Relaxed structures from a DFT study of these cases:
- pentakis(dimethylamido)tantalum adsorbed on a full inhibitor layer of acetylacetone (enol) (bound by Hacac → C5H7O2* + ½ H2; 2.5 per nm²) on bare Ru(0001)
- the reaction [C5H6O2]H* + Ta(NMe2)5 → [C5H6O2]Ta(NMe2)4* + HNMe2 (Ta(NMe2)5 = pentakis(dimethylamido)tantalum) at a full inhibitor layer of acetylacetone (enol) (bound by Hacac → C5H7O2* + ½ H2; 2.5 per nm²) on bare Ru(0001)
- the reaction Ta(NMe2)5 → C10H29N5Ta* + H* (by C-H scission; Ta(NMe2)5 = pentakis(dimethylamido)tantalum) at a full inhibitor layer of acetylacetone (enol) (bound by Hacac → C5H7O2* + ½ H2; 2.5 per nm²) on bare Ru(0001)
- the reaction Ta(NMe2)5 → Ta(NMe2)4* + NMe2* (Ta(NMe2)5 = pentakis(dimethylamido)tantalum) at a full inhibitor layer of acetylacetone (enol) (bound by Hacac → C5H7O2* + ½ H2; 2.5 per nm²) on bare Ru(0001)
- pentakis(dimethylamido)tantalum adsorbed on a full inhibitor layer of acetylacetone (enol) (bound by Hacac → C5H7O2* + ½ H2; 2.5 per nm²), less one molecule per cell, on bare Ru(0001)
- the reaction [C5H6O2]H* + Ta(NMe2)5 → [C5H6O2]Ta(NMe2)4* + HNMe2 (Ta(NMe2)5 = pentakis(dimethylamido)tantalum) at a full inhibitor layer of acetylacetone (enol) (bound by Hacac → C5H7O2* + ½ H2; 2.5 per nm²), less one molecule per cell, on bare Ru(0001)
- the reaction Ta(NMe2)5 → C10H29N5Ta* + H* (by C-H scission; Ta(NMe2)5 = pentakis(dimethylamido)tantalum) at a full inhibitor layer of acetylacetone (enol) (bound by Hacac → C5H7O2* + ½ H2; 2.5 per nm²), less one molecule per cell, on bare Ru(0001)
- the reaction Ta(NMe2)5 → Ta(NMe2)4* + NMe2* (Ta(NMe2)5 = pentakis(dimethylamido)tantalum) at a full inhibitor layer of acetylacetone (enol) (bound by Hacac → C5H7O2* + ½ H2; 2.5 per nm²), less one molecule per cell, on bare Ru(0001)

They can include metastable forms and reference structures, such as a clean host or a free molecule. Learned potentials proposed many of the starting structures, and made any amorphous part.

A slab (C25H51N5O6Ru100Ta), relaxed in r2SCAN+rVV10 with the first 50 atoms held:
188
Lattice="13.485 0 0 -6.7425 11.6784 0 0 0 30" pbc="T T F"
Ru 0 1.557 6
Ru 2.697 1.557 6
Ru 5.394 1.557 6
Ru 8.091 1.557 6
Ru 10.788 1.557 6
Ru -1.349 3.893 6
Ru 1.348 3.893 6
Ru 4.045 3.893 6
Ru 6.742 3.893 6
Ru 9.439 3.893 6
Ru -2.697 6.229 6
Ru 0 6.229 6
Ru 2.697 6.229 6
Ru 5.394 6.229 6
Ru 8.091 6.229 6
Ru -4.046 8.564 6
Ru -1.349 8.564 6
Ru 1.348 8.564 6
Ru 4.045 8.564 6
Ru 6.742 8.564 6
Ru -5.394 10.9 6
Ru -2.697 10.9 6
Ru 0 10.9 6
Ru 2.697 10.9 6
Ru 5.394 10.9 6
Ru 1.348 0.779 8.126
Ru 4.045 0.779 8.126
Ru 6.742 0.779 8.126
Ru 9.439 0.779 8.126
Ru 12.136 0.779 8.126
Ru 0 3.114 8.126
Ru 2.697 3.114 8.126
Ru 5.394 3.114 8.126
Ru 8.091 3.114 8.126
Ru 10.788 3.114 8.126
Ru -1.349 5.45 8.126
Ru 1.348 5.45 8.126
Ru 4.045 5.45 8.126
Ru 6.742 5.45 8.126
Ru 9.439 5.45 8.126
Ru -2.697 7.786 8.126
Ru 0 7.786 8.126
Ru 2.697 7.786 8.126
Ru 5.394 7.786 8.126
Ru 8.091 7.786 8.126
Ru -4.046 10.121 8.126
Ru -1.349 10.121 8.126
Ru 1.348 10.121 8.126
Ru 4.045 10.121 8.126
Ru 6.742 10.121 8.126
Ru 5.393 1.561 10.24
Ru -1.348 3.885 10.25
Ru 1.354 3.898 10.245
Ru 4.043 3.896 10.236
Ru 6.74 3.898 10.236
Ru -2.706 6.232 10.247
Ru 5.393 6.225 10.24
Ru -1.352 8.571 10.248
Ru -5.394 10.892 10.243
Ru -2.706 10.893 10.238
Ru 0.009 10.91 10.242
Ru 2.709 10.912 10.249
Ru -0.011 1.553 10.253
Ru 2.693 1.559 10.255
Ru 8.094 1.551 10.256
Ru 10.791 1.552 10.263
Ru 9.445 3.893 10.252
Ru 0.009 6.221 10.255
Ru 2.707 6.222 10.25
Ru 8.093 6.239 10.265
Ru 4.044 8.547 10.278
Ru -4.054 8.558 10.261
Ru 1.352 8.573 10.253
Ru 6.747 8.555 10.287
Ru 5.397 10.919 10.252
Ru 1.381 0.776 12.281
Ru 4.009 0.785 12.286
Ru 6.678 0.777 12.297
Ru 0.017 3.104 12.284
Ru 2.701 3.077 12.277
Ru 5.372 3.1 12.26
Ru 8.064 3.124 12.292
Ru 10.845 3.105 12.298
Ru -1.329 5.432 12.265
Ru 6.745 5.424 12.27
Ru 9.477 5.425 12.331
Ru -2.663 7.805 12.314
Ru -0.017 7.793 12.254
Ru 2.672 7.804 12.313
Ru 5.398 7.757 12.323
Ru -1.384 10.139 12.262
Ru 1.303 10.104 12.332
Ru 4.063 10.118 12.28
Ru 6.776 10.115 12.274
Ru -4.036 10.164 12.291
Ru 12.201 0.736 12.428
Ru 1.299 5.457 12.367
Ru 8.09 7.815 12.391
Ru 9.461 0.818 12.451
Ru 4.098 5.372 12.467
N 12.337 0.323 14.407
O 6.754 0.668 14.427
C 9.315 1.887 14.435
C 4.809 5.82 14.445
C -3.808 6.945 14.441
O 2.565 7.557 14.427
O -2.69 7.669 14.429
H 4.423 10.231 14.357
H 7.398 2.047 14.504
O 8.164 2.722 14.453
H 11.098 3.197 14.503
C 3.454 5.352 14.529
C 9.782 5.52 14.459
C 0.972 5.77 14.542
C 2.309 6.244 14.456
H 6.18 9.94 14.514
C 0.909 10.125 14.498
C 1.08 11.538 14.458
C 9.121 0.482 14.576
H 6.862 5.078 14.593
O 5.054 7.225 14.578
H 4.112 7.603 14.613
H 4.322 1.263 14.752
H -2.708 5.199 14.76
H 0.216 6.505 14.813
C 8.444 7.617 14.829
H -0.093 9.786 14.766
C 5.362 10.652 14.798
H 3.282 4.352 14.918
H 0.806 4.772 14.937
H 8.978 4.975 14.946
H 1.71 9.529 14.923
H 0.89 0.462 14.989
H -0.02 1.981 15.001
H 7.57 7.011 15.017
H -3.167 8.968 15.021
H 3.172 11.59 15.036
C 10.463 2.55 15.138
H 5.616 3.958 15.117
C 5.89 5.017 15.109
C -0.101 0.908 15.206
H 3.051 0.267 15.485
H 11.125 1.787 15.532
H 2.918 2.047 15.497
C 3.604 1.204 15.588
C -4.935 8.773 15.585
O -3.839 9.51 15.589
H 10.072 3.186 15.937
H 5.236 10.556 15.893
H 6.047 5.366 16.142
H -0.302 0.763 16.286
H -0.903 11.602 16.281
H 6.588 8.672 16.419
C 7.539 9.172 16.595
H 7.401 10.253 16.611
H 7.13 2.019 16.783
H 1.609 4.239 16.81
N 4.314 1.244 16.858
H 3.389 6 17.026
C 5.14 0.06 17.11
H 7.896 3.581 17.051
H -2.234 10.85 17.206
C 7.459 2.712 17.557
H 7.918 8.875 17.581
H 1.793 2.729 17.713
C 1.967 3.811 17.752
N 3.387 4.104 17.938
H 5.721 0.18 18.038
C 3.677 5.526 17.97
H 4.744 5.691 18.121
H 8.244 2.229 18.153
Ta 4.481 2.534 18.256
N 6.343 3.121 18.397
H 1.37 4.223 18.575
H 3.122 6.014 18.782
H 7.204 4.912 19.089
H -2.99 11.417 19.417
C 6.751 3.993 19.483
N 3.824 1.768 19.965
H 7.486 3.503 20.133
H 5.895 4.282 20.1
C 3.552 0.378 20.276
H 2.5 0.242 20.558
H 3.644 3.69 20.813
H 4.168 0.029 21.116
C 3.525 2.639 21.089
H 2.488 2.501 21.424
H 4.182 2.434 21.945

A slab (C25H51N5O6Ru100Ta), relaxed in r2SCAN+rVV10 with the first 50 atoms held:
188
Lattice="13.485 0 0 -6.7425 11.6784 0 0 0 30" pbc="T T F"
Ru 0 1.557 6
Ru 2.697 1.557 6
Ru 5.394 1.557 6
Ru 8.091 1.557 6
Ru 10.788 1.557 6
Ru -1.349 3.893 6
Ru 1.348 3.893 6
Ru 4.045 3.893 6
Ru 6.742 3.893 6
Ru 9.439 3.893 6
Ru -2.697 6.229 6
Ru 0 6.229 6
Ru 2.697 6.229 6
Ru 5.394 6.229 6
Ru 8.091 6.229 6
Ru -4.046 8.564 6
Ru -1.349 8.564 6
Ru 1.348 8.564 6
Ru 4.045 8.564 6
Ru 6.742 8.564 6
Ru -5.394 10.9 6
Ru -2.697 10.9 6
Ru 0 10.9 6
Ru 2.697 10.9 6
Ru 5.394 10.9 6
Ru 1.348 0.779 8.126
Ru 4.045 0.779 8.126
Ru 6.742 0.779 8.126
Ru 9.439 0.779 8.126
Ru 12.136 0.779 8.126
Ru 0 3.114 8.126
Ru 2.697 3.114 8.126
Ru 5.394 3.114 8.126
Ru 8.091 3.114 8.126
Ru 10.788 3.114 8.126
Ru -1.349 5.45 8.126
Ru 1.348 5.45 8.126
Ru 4.045 5.45 8.126
Ru 6.742 5.45 8.126
Ru 9.439 5.45 8.126
Ru -2.697 7.786 8.126
Ru 0 7.786 8.126
Ru 2.697 7.786 8.126
Ru 5.394 7.786 8.126
Ru 8.091 7.786 8.126
Ru -4.046 10.121 8.126
Ru -1.349 10.121 8.126
Ru 1.348 10.121 8.126
Ru 4.045 10.121 8.126
Ru 6.742 10.121 8.126
Ru -0.016 1.56 10.249
Ru 5.394 1.562 10.241
Ru -1.346 3.89 10.246
Ru 1.355 3.897 10.243
Ru 4.044 3.899 10.237
Ru 6.746 3.897 10.24
Ru -2.707 6.235 10.25
Ru 2.706 6.222 10.248
Ru 5.393 6.224 10.243
Ru -5.389 10.885 10.237
Ru -2.708 10.896 10.238
Ru 0.01 10.914 10.242
Ru 2.708 10.91 10.237
Ru 5.401 10.907 10.24
Ru 8.098 1.55 10.261
Ru 2.698 1.567 10.253
Ru 10.787 1.555 10.267
Ru 9.442 3.896 10.251
Ru 0.006 6.222 10.259
Ru 8.091 6.242 10.266
Ru 4.052 8.545 10.278
Ru -4.059 8.558 10.265
Ru -1.354 8.571 10.25
Ru 1.35 8.573 10.253
Ru 6.754 8.562 10.294
Ru 1.39 0.805 12.269
Ru 4.018 0.786 12.28
Ru 6.677 0.787 12.302
Ru 0.009 3.111 12.286
Ru 2.704 3.088 12.278
Ru 5.378 3.101 12.261
Ru 8.083 3.122 12.305
Ru 10.847 3.102 12.282
Ru -1.331 5.429 12.267
Ru 6.753 5.427 12.27
Ru 9.485 5.431 12.335
Ru -2.672 7.816 12.323
Ru -0.017 7.792 12.255
Ru 2.674 7.805 12.311
Ru 5.401 7.754 12.33
Ru -1.39 10.147 12.263
Ru 1.295 10.105 12.328
Ru 4.039 10.11 12.269
Ru -4.035 10.155 12.288
Ru 6.751 10.186 12.332
Ru 12.175 0.723 12.364
Ru 1.3 5.458 12.368
Ru 8.085 7.814 12.389
Ru 9.474 0.823 12.477
Ru 4.108 5.376 12.463
N 6.099 11.249 14.079
H 4.336 10.048 14.344
O 6.732 0.692 14.43
H 0.948 0.936 14.418
C 9.366 1.783 14.44
O 2.578 7.562 14.43
O -2.703 7.699 14.441
H 7.464 2.067 14.54
O 8.263 2.691 14.491
C 3.432 5.341 14.522
C 9.881 5.494 14.45
C 0.958 5.798 14.54
C 4.797 5.782 14.454
C 2.302 6.252 14.454
C -3.777 6.916 14.46
C 0.782 10.105 14.473
C 1.015 11.513 14.451
C 9.085 0.387 14.57
H 6.835 4.999 14.621
O 5.061 7.18 14.598
H 4.125 7.573 14.625
H 11.026 3.191 14.655
H -2.583 5.217 14.717
H -0.244 9.811 14.712
H 4.353 1.277 14.778
H 0.214 6.545 14.807
H 3.238 4.338 14.894
H 0.774 4.803 14.934
C 8.451 7.502 14.915
H 1.542 9.466 14.915
C 5.233 10.408 14.892
C 0.354 0.175 14.953
H 9.123 4.898 14.953
H 3.086 11.436 15.031
H 5.561 3.898 15.114
C 5.856 4.952 15.124
H 7.608 6.842 15.05
C 10.558 2.34 15.165
H -3.25 8.968 15.159
H 5.751 9.507 15.223
H 11.322 1.57 15.252
H -5.695 11.112 15.358
H 3.1 0.262 15.519
H 2.934 2.04 15.519
C 3.636 1.209 15.614
H -0.133 0.709 15.789
C 8.51 8.589 15.761
O -3.923 9.4 15.796
H 4.863 10.951 15.779
H 10.255 2.686 16.163
H 6.002 5.283 16.164
H -0.868 11.623 16.329
H 6.612 8.236 16.674
H 7.152 2.043 16.816
H 1.609 4.273 16.812
C 7.519 8.814 16.849
N 4.341 1.268 16.885
H 7.914 3.613 17.044
H 3.374 6.038 17.011
H 7.269 9.868 16.975
C 5.17 0.089 17.152
H -2.203 10.878 17.253
C 7.478 2.757 17.572
H 1.795 2.773 17.733
C 1.972 3.855 17.757
H 7.976 8.478 17.788
N 3.394 4.146 17.93
C 3.68 5.569 17.952
H 5.744 0.218 18.083
H 4.748 5.74 18.084
H 8.264 2.291 18.182
Ta 4.5 2.585 18.263
N 6.36 3.179 18.402
H 1.382 4.279 18.578
H 3.137 6.059 18.771
H 7.195 5.007 19.027
H -3.015 11.481 19.431
C 6.76 4.095 19.455
N 3.836 1.832 19.974
H 7.507 3.638 20.116
H 5.903 4.391 20.068
C 3.557 0.445 20.295
H 2.51 0.321 20.604
H 3.689 3.759 20.814
H 4.19 0.091 21.119
C 3.564 2.711 21.098
H 2.532 2.586 21.451
H 4.234 2.507 21.944

A slab (C15H21O6Ru100), relaxed in r2SCAN+rVV10 with the first 50 atoms held:
142
Lattice="13.485 0 0 -6.7425 11.6784 0 0 0 25" pbc="T T F"
Ru 0 1.557 6
Ru 2.697 1.557 6
Ru 5.394 1.557 6
Ru 8.091 1.557 6
Ru 10.788 1.557 6
Ru -1.349 3.893 6
Ru 1.348 3.893 6
Ru 4.045 3.893 6
Ru 6.742 3.893 6
Ru 9.439 3.893 6
Ru -2.697 6.229 6
Ru 0 6.229 6
Ru 2.697 6.229 6
Ru 5.394 6.229 6
Ru 8.091 6.229 6
Ru -4.046 8.564 6
Ru -1.349 8.564 6
Ru 1.348 8.564 6
Ru 4.045 8.564 6
Ru 6.742 8.564 6
Ru -5.394 10.9 6
Ru -2.697 10.9 6
Ru 0 10.9 6
Ru 2.697 10.9 6
Ru 5.394 10.9 6
Ru 1.348 0.779 8.126
Ru 4.045 0.779 8.126
Ru 6.742 0.779 8.126
Ru 9.439 0.779 8.126
Ru 12.136 0.779 8.126
Ru 0 3.114 8.126
Ru 2.697 3.114 8.126
Ru 5.394 3.114 8.126
Ru 8.091 3.114 8.126
Ru 10.788 3.114 8.126
Ru -1.349 5.45 8.126
Ru 1.348 5.45 8.126
Ru 4.045 5.45 8.126
Ru 6.742 5.45 8.126
Ru 9.439 5.45 8.126
Ru -2.697 7.786 8.126
Ru 0 7.786 8.126
Ru 2.697 7.786 8.126
Ru 5.394 7.786 8.126
Ru 8.091 7.786 8.126
Ru -4.046 10.121 8.126
Ru -1.349 10.121 8.126
Ru 1.348 10.121 8.126
Ru 4.045 10.121 8.126
Ru 6.742 10.121 8.126
Ru 5.391 1.561 10.25
Ru -1.345 3.893 10.247
Ru 1.353 3.896 10.241
Ru 4.044 3.897 10.243
Ru 2.707 6.221 10.246
Ru 5.397 6.226 10.238
Ru -1.353 8.569 10.247
Ru 1.352 8.573 10.247
Ru -5.4 10.899 10.25
Ru -2.705 10.905 10.249
Ru 0.012 10.912 10.242
Ru 2.714 10.905 10.226
Ru 0.003 1.555 10.254
Ru 2.693 1.555 10.251
Ru 8.098 1.551 10.261
Ru 10.786 1.552 10.252
Ru 6.748 3.895 10.251
Ru 9.439 3.898 10.257
Ru -2.71 6.229 10.25
Ru 0.008 6.218 10.258
Ru 8.091 6.242 10.263
Ru -4.053 8.56 10.258
Ru 4.043 8.558 10.274
Ru 6.744 8.568 10.279
Ru 5.383 10.903 10.258
Ru 1.335 0.804 12.293
Ru 4.014 0.812 12.281
Ru 6.69 0.781 12.295
Ru 12.169 0.77 12.292
Ru 0.016 3.083 12.287
Ru 2.704 3.068 12.282
Ru 5.373 3.093 12.267
Ru 8.089 3.11 12.32
Ru 10.839 3.105 12.279
Ru -1.333 5.434 12.271
Ru 6.746 5.425 12.28
Ru 9.477 5.425 12.349
Ru -2.656 7.78 12.296
Ru -0.012 7.789 12.252
Ru 2.673 7.806 12.303
Ru 5.378 7.775 12.328
Ru -1.354 10.139 12.26
Ru 1.305 10.101 12.316
Ru 4.071 10.131 12.291
Ru -4.035 10.154 12.315
Ru 6.697 10.155 12.306
Ru 4.086 5.376 12.431
Ru 1.3 5.455 12.361
Ru 8.065 7.83 12.425
Ru 9.495 0.802 12.461
O 6.768 0.653 14.399
C 4.809 5.81 14.43
C 2.318 6.236 14.447
O 2.569 7.549 14.401
O -2.752 7.722 14.409
C 0.778 10.066 14.445
C 1.037 11.469 14.442
C 9.394 1.723 14.457
O 8.296 2.626 14.505
H 6.873 5.081 14.524
C 3.462 5.344 14.52
C 9.796 5.537 14.513
C 0.987 5.751 14.54
C -3.842 6.956 14.463
O 5.048 7.21 14.525
C 8.21 9.011 14.477
O -4.117 9.798 14.479
C 9.123 0.325 14.561
H 7.493 2.005 14.58
H 11.025 3.166 14.604
H 4.109 7.594 14.597
C 8.354 7.603 14.577
H -3.359 9.114 14.555
H 6.81 10.666 14.64
H -0.254 9.808 14.702
H -2.692 5.238 14.831
H 0.234 6.489 14.815
H 3.289 4.346 14.908
H 1.518 9.409 14.89
H 0.844 4.769 14.979
H 9.001 4.964 14.983
H 7.534 7.049 15.012
H 3.141 11.355 14.982
C 10.602 2.298 15.132
H 5.641 3.955 15.086
C 5.909 5.013 15.062
C 7.076 9.724 15.145
H 11.392 1.549 15.196
H 6.199 9.087 15.213
H 10.33 2.642 16.137
H 6.091 5.366 16.085
H 7.407 10.005 16.153

A slab (C25H51N5O6Ru100Ta), relaxed in r2SCAN+rVV10 with the first 50 atoms held:
188
Lattice="13.485 0 0 -6.7425 11.6784 0 0 0 30" pbc="T T F"
Ru 0 1.557 6
Ru 2.697 1.557 6
Ru 5.394 1.557 6
Ru 8.091 1.557 6
Ru 10.788 1.557 6
Ru -1.349 3.893 6
Ru 1.348 3.893 6
Ru 4.045 3.893 6
Ru 6.742 3.893 6
Ru 9.439 3.893 6
Ru -2.697 6.229 6
Ru 0 6.229 6
Ru 2.697 6.229 6
Ru 5.394 6.229 6
Ru 8.091 6.229 6
Ru -4.046 8.564 6
Ru -1.349 8.564 6
Ru 1.348 8.564 6
Ru 4.045 8.564 6
Ru 6.742 8.564 6
Ru -5.394 10.9 6
Ru -2.697 10.9 6
Ru 0 10.9 6
Ru 2.697 10.9 6
Ru 5.394 10.9 6
Ru 1.348 0.779 8.126
Ru 4.045 0.779 8.126
Ru 6.742 0.779 8.126
Ru 9.439 0.779 8.126
Ru 12.136 0.779 8.126
Ru 0 3.114 8.126
Ru 2.697 3.114 8.126
Ru 5.394 3.114 8.126
Ru 8.091 3.114 8.126
Ru 10.788 3.114 8.126
Ru -1.349 5.45 8.126
Ru 1.348 5.45 8.126
Ru 4.045 5.45 8.126
Ru 6.742 5.45 8.126
Ru 9.439 5.45 8.126
Ru -2.697 7.786 8.126
Ru 0 7.786 8.126
Ru 2.697 7.786 8.126
Ru 5.394 7.786 8.126
Ru 8.091 7.786 8.126
Ru -4.046 10.121 8.126
Ru -1.349 10.121 8.126
Ru 1.348 10.121 8.126
Ru 4.045 10.121 8.126
Ru 6.742 10.121 8.126
Ru 0.004 1.557 10.248
Ru 2.692 1.553 10.247
Ru 5.396 1.563 10.245
Ru 10.782 1.554 10.25
Ru -1.347 3.896 10.242
Ru 1.353 3.898 10.231
Ru 4.043 3.896 10.241
Ru 2.707 6.222 10.246
Ru 5.398 6.225 10.239
Ru -1.354 8.57 10.247
Ru 1.352 8.572 10.25
Ru -5.397 10.906 10.25
Ru -2.703 10.903 10.246
Ru 0.01 10.913 10.244
Ru 2.712 10.903 10.226
Ru 8.098 1.55 10.263
Ru 6.747 3.897 10.251
Ru 9.437 3.9 10.258
Ru -2.711 6.232 10.25
Ru 0.008 6.221 10.255
Ru 8.09 6.242 10.258
Ru -4.053 8.559 10.258
Ru 4.041 8.556 10.276
Ru 6.743 8.565 10.281
Ru 5.38 10.9 10.252
Ru 1.356 0.789 12.331
Ru 4.02 0.806 12.276
Ru 6.69 0.782 12.302
Ru 12.152 0.762 12.31
Ru 0.006 3.11 12.3
Ru 2.717 3.095 12.268
Ru 5.378 3.098 12.266
Ru 8.085 3.112 12.325
Ru 10.823 3.116 12.267
Ru -1.329 5.427 12.266
Ru 6.748 5.425 12.276
Ru -2.655 7.779 12.302
Ru -0.014 7.79 12.251
Ru 2.672 7.805 12.308
Ru 5.373 7.773 12.331
Ru -1.359 10.139 12.26
Ru 1.305 10.1 12.322
Ru 4.073 10.133 12.289
Ru 6.696 10.141 12.296
Ru -4.031 10.152 12.309
Ru 9.477 5.425 12.354
Ru 1.3 5.455 12.368
Ru 8.061 7.835 12.441
Ru 9.499 0.809 12.466
Ru 4.097 5.371 12.456
H -0.036 1.566 13.385
O 6.784 0.646 14.419
C 4.8 5.802 14.446
O 2.562 7.549 14.413
O -2.768 7.702 14.428
C 8.181 8.974 14.435
C 1.053 11.456 14.449
C 9.415 1.71 14.46
H 2.153 2.024 14.538
O 8.317 2.617 14.527
C 3.447 5.343 14.53
C 9.794 5.507 14.522
C 0.973 5.755 14.547
C 2.306 6.237 14.454
C -3.857 6.923 14.465
H -3.385 9.067 14.532
O -4.137 9.764 14.476
C 0.79 10.055 14.46
C 9.138 0.309 14.559
H 7.515 1.995 14.586
H 6.854 5.068 14.612
O 5.041 7.204 14.55
H 4.101 7.588 14.603
C 8.333 7.561 14.573
H 6.731 10.601 14.575
H 11.044 3.144 14.687
H -0.243 9.793 14.702
H -2.691 5.213 14.834
H 0.217 6.492 14.815
H 4.211 0.031 14.869
H 3.266 4.347 14.926
H 1.531 9.392 14.895
H 4.317 1.785 15.032
H 0.824 4.769 14.979
H 9 4.924 14.98
H 7.517 7.007 15.015
H 3.159 11.332 14.967
H 5.61 3.946 15.129
C 5.879 5.004 15.119
C 7.049 9.69 15.109
H 11.4 1.504 15.208
C 10.615 2.26 15.175
H 6.194 9.033 15.245
C 1.874 1.428 15.41
C 4.118 0.862 15.587
H 0.827 1.369 15.679
N 2.772 0.845 16.148
H 7.415 10.042 16.084
H 10.327 2.554 16.194
H 6.019 5.357 16.151
H 4.875 0.739 16.357
H -1.997 9.26 16.424
H -4.279 8.237 16.822
H -0.428 2.231 17.24
H 3.369 2.931 17.356
C -2.091 9.701 17.423
H -1.502 10.618 17.449
H 5.568 11.488 17.364
H 5.093 2.823 17.729
N -3.486 9.958 17.745
C -4.257 8.732 17.798
H 1.141 2.652 17.937
N 0.629 0.611 18.107
C 0.262 2.017 18.066
C 4.084 2.718 18.149
H 8.198 8.93 18.104
H -1.656 8.991 18.14
Ta 2.519 0.039 18.217
C 6.213 11.433 18.251
H 6.512 10.393 18.386
H -3.821 8.029 18.521
N 3.887 1.39 18.706
H 3.969 3.481 18.931
H -0.239 2.313 18.999
H 12.356 0.05 19.123
H 5.868 1.266 19.408
C 4.841 1.14 19.776
H -3.115 9.507 20.137
N -4.548 11.047 20.115
H 4.744 0.127 20.164
H 0.735 0.812 20.58
H 4.698 1.841 20.61
C -3.821 9.999 20.804
C 1.32 0.032 21.065
H -4.505 9.24 21.212
H -6.116 10.996 21.532
H -3.255 10.402 21.658
H 1.895 0.497 21.879

A slab (C25H51N5O6Ru100Ta), relaxed in r2SCAN+rVV10 with the first 50 atoms held:
188
Lattice="13.485 0 0 -6.7425 11.6784 0 0 0 30" pbc="T T F"
Ru 0 1.557 6
Ru 2.697 1.557 6
Ru 5.394 1.557 6
Ru 8.091 1.557 6
Ru 10.788 1.557 6
Ru -1.349 3.893 6
Ru 1.348 3.893 6
Ru 4.045 3.893 6
Ru 6.742 3.893 6
Ru 9.439 3.893 6
Ru -2.697 6.229 6
Ru 0 6.229 6
Ru 2.697 6.229 6
Ru 5.394 6.229 6
Ru 8.091 6.229 6
Ru -4.046 8.564 6
Ru -1.349 8.564 6
Ru 1.348 8.564 6
Ru 4.045 8.564 6
Ru 6.742 8.564 6
Ru -5.394 10.9 6
Ru -2.697 10.9 6
Ru 0 10.9 6
Ru 2.697 10.9 6
Ru 5.394 10.9 6
Ru 1.348 0.779 8.126
Ru 4.045 0.779 8.126
Ru 6.742 0.779 8.126
Ru 9.439 0.779 8.126
Ru 12.136 0.779 8.126
Ru 0 3.114 8.126
Ru 2.697 3.114 8.126
Ru 5.394 3.114 8.126
Ru 8.091 3.114 8.126
Ru 10.788 3.114 8.126
Ru -1.349 5.45 8.126
Ru 1.348 5.45 8.126
Ru 4.045 5.45 8.126
Ru 6.742 5.45 8.126
Ru 9.439 5.45 8.126
Ru -2.697 7.786 8.126
Ru 0 7.786 8.126
Ru 2.697 7.786 8.126
Ru 5.394 7.786 8.126
Ru 8.091 7.786 8.126
Ru -4.046 10.121 8.126
Ru -1.349 10.121 8.126
Ru 1.348 10.121 8.126
Ru 4.045 10.121 8.126
Ru 6.742 10.121 8.126
Ru 2.695 1.557 10.245
Ru 5.393 1.561 10.248
Ru 10.781 1.553 10.247
Ru -1.346 3.894 10.243
Ru 1.353 3.9 10.237
Ru 4.045 3.897 10.244
Ru 2.707 6.222 10.245
Ru 5.4 6.227 10.237
Ru -1.354 8.569 10.247
Ru 1.353 8.571 10.248
Ru -5.396 10.899 10.244
Ru -2.703 10.903 10.247
Ru 0.011 10.911 10.242
Ru 2.711 10.903 10.224
Ru 0.003 1.557 10.252
Ru 8.098 1.55 10.261
Ru 6.748 3.896 10.253
Ru 9.437 3.899 10.258
Ru -2.712 6.232 10.251
Ru 0.008 6.221 10.255
Ru 8.091 6.243 10.259
Ru -4.054 8.558 10.261
Ru 4.041 8.557 10.275
Ru 6.746 8.565 10.278
Ru 5.381 10.9 10.251
Ru 1.355 0.795 12.31
Ru 4.007 0.822 12.288
Ru 6.689 0.775 12.294
Ru 12.15 0.754 12.31
Ru 0.008 3.107 12.303
Ru 2.713 3.075 12.28
Ru 5.382 3.094 12.268
Ru 8.084 3.109 12.322
Ru 10.824 3.114 12.268
Ru -1.33 5.43 12.266
Ru 6.751 5.429 12.276
Ru -2.654 7.779 12.3
Ru -0.014 7.79 12.251
Ru 2.675 7.803 12.308
Ru 5.378 7.779 12.328
Ru -4.032 10.15 12.312
Ru -1.356 10.134 12.258
Ru 1.306 10.098 12.323
Ru 4.079 10.133 12.289
Ru 6.7 10.141 12.287
Ru 4.093 5.379 12.432
Ru 9.479 5.423 12.353
Ru 1.301 5.456 12.364
Ru 9.497 0.809 12.463
Ru 8.06 7.849 12.465
H -0.028 1.561 13.359
O 6.772 0.601 14.404
C 4.819 5.81 14.417
O 2.575 7.533 14.416
O -2.745 7.703 14.424
C 1.052 11.419 14.441
C 9.394 1.696 14.454
O 8.292 2.601 14.527
H 6.894 5.122 14.529
C 3.472 5.331 14.509
C 9.825 5.504 14.518
C 0.991 5.738 14.549
C 2.324 6.219 14.45
C -3.828 6.921 14.475
O 5.047 7.209 14.544
C 8.199 8.963 14.46
H -3.36 9.063 14.548
O -4.115 9.76 14.489
C 0.799 10.021 14.467
C 9.129 0.292 14.551
H 7.497 1.978 14.565
H 4.1 7.583 14.598
C 8.363 7.553 14.594
H 11.025 3.129 14.669
H -0.232 9.75 14.712
H 4.331 0.477 14.811
H -2.655 5.21 14.818
H 0.238 6.473 14.824
H 6.872 10.647 14.762
H 3.309 4.32 14.874
H 1.548 9.363 14.895
H 5.678 3.951 15.008
H 0.84 4.748 14.965
H 9.039 4.918 14.985
C 5.923 5.013 15.042
H 7.554 6.997 15.048
H 3.157 11.324 14.962
H 2.514 0.411 15.236
H 11.37 1.492 15.212
C 10.59 2.252 15.166
H 6.183 9.063 15.192
C 7.091 9.661 15.192
H 0.202 1.423 15.334
C 3.505 0.786 15.458
H 1.486 2.552 15.713
H 5.737 1.653 15.938
C 0.587 2.085 16.116
H 6.079 5.328 16.086
H 10.303 2.559 16.181
H 7.416 9.82 16.231
H -0.17 2.863 16.291
N 3.709 1.495 16.524
C 5.092 1.903 16.78
H 12.758 0.004 16.978
H 5.128 2.973 16.983
H 2.218 4.143 17.078
H -4.064 10.477 17.165
N 0.86 1.337 17.333
H 3.806 4.832 17.423
H -2.342 10.21 17.428
H 5.466 1.385 17.669
C -0.329 0.629 17.786
C 2.891 4.437 17.884
C -3.304 10.359 17.938
H 12.367 1.334 18.082
Ta 2.488 1.508 18.42
H 2.414 5.257 18.437
H -3.529 9.448 18.507
H 6.639 11.663 18.636
N 3.175 3.32 18.769
N -3.258 11.519 18.812
H 5.02 4.013 19.518
H -1.298 11.231 19.536
C 4.032 3.693 19.874
C -2.325 11.353 19.905
N 1.615 1.401 20.242
H 1.178 3.459 20.331
H 3.597 4.525 20.443
H -2.566 10.462 20.502
H -4.949 11.01 20.548
H 4.39 0.54 20.57
H 4.167 2.853 20.557
H -0.113 2.406 20.932
C 0.977 2.541 20.882
C 1.34 0.205 21.014
H 0.258 0.025 21.095
H 1.333 2.666 21.914
H 1.723 0.298 22.041
